Relaxed crystal structures

TlSb (C2/m), relaxed in r2SCAN:
{"group": "C2/m", "cell": {"a": 13.001, "b": 4.077, "c": 5.231, "beta": 107.72}, "sites": [["Tl", "4i", 0.1007, 0, 0.3123], ["Sb", "4i", 0.327, 0, 0.1306]]}

GaAs (I4/mmm), relaxed in r2SCAN:
{"group": "I4/mmm", "cell": {"a": 3.701, "c": 11.684}, "sites": [["Ga", "4e", 0, 0, 0.1535], ["As", "4e", 0, 0, 0.38]]}

GaSb (P63mc), relaxed in r2SCAN:
{"group": "P6_3mc", "cell": {"a": 4.321, "c": 7.126}, "sites": [["Ga", "2b", "1/3", "2/3", 0], ["Sb", "2b", "1/3", "2/3", 0.3739]]}

GaSb (P63mc), relaxed in HSEsol:
{"group": "P6_3mc", "cell": {"a": 4.283, "c": 7.059}, "sites": [["Ga", "2b", "1/3", "2/3", 0], ["Sb", "2b", "1/3", "2/3", 0.374]]}

TlAs (P63mc), relaxed in r2SCAN:
{"group": "P6_3mc", "cell": {"a": 4.422, "c": 7.269}, "sites": [["Tl", "2b", "1/3", "2/3", 0], ["As", "2b", "1/3", "2/3", 0.3748]]}

TlSb (P63mc), relaxed in r2SCAN:
{"group": "P6_3mc", "cell": {"a": 4.725, "c": 7.768}, "sites": [["Tl", "2b", "1/3", "2/3", 0], ["Sb", "2b", "1/3", "2/3", 0.3748]]}

TlAs (C2/m), relaxed in r2SCAN:
{"group": "C2/m", "cell": {"a": 12.846, "b": 3.631, "c": 5.109, "beta": 106.17}, "sites": [["Tl", "4i", 0.1035, 0, 0.3123], ["As", "4i", 0.3127, 0, 0.1142]]}

GaSb (I4/mmm), relaxed in r2SCAN:
{"group": "I4/mmm", "cell": {"a": 4.051, "c": 11.546}, "sites": [["Ga", "4e", 0, 0, 0.1166], ["Sb", "4e", 0, 0, 0.3676]]}
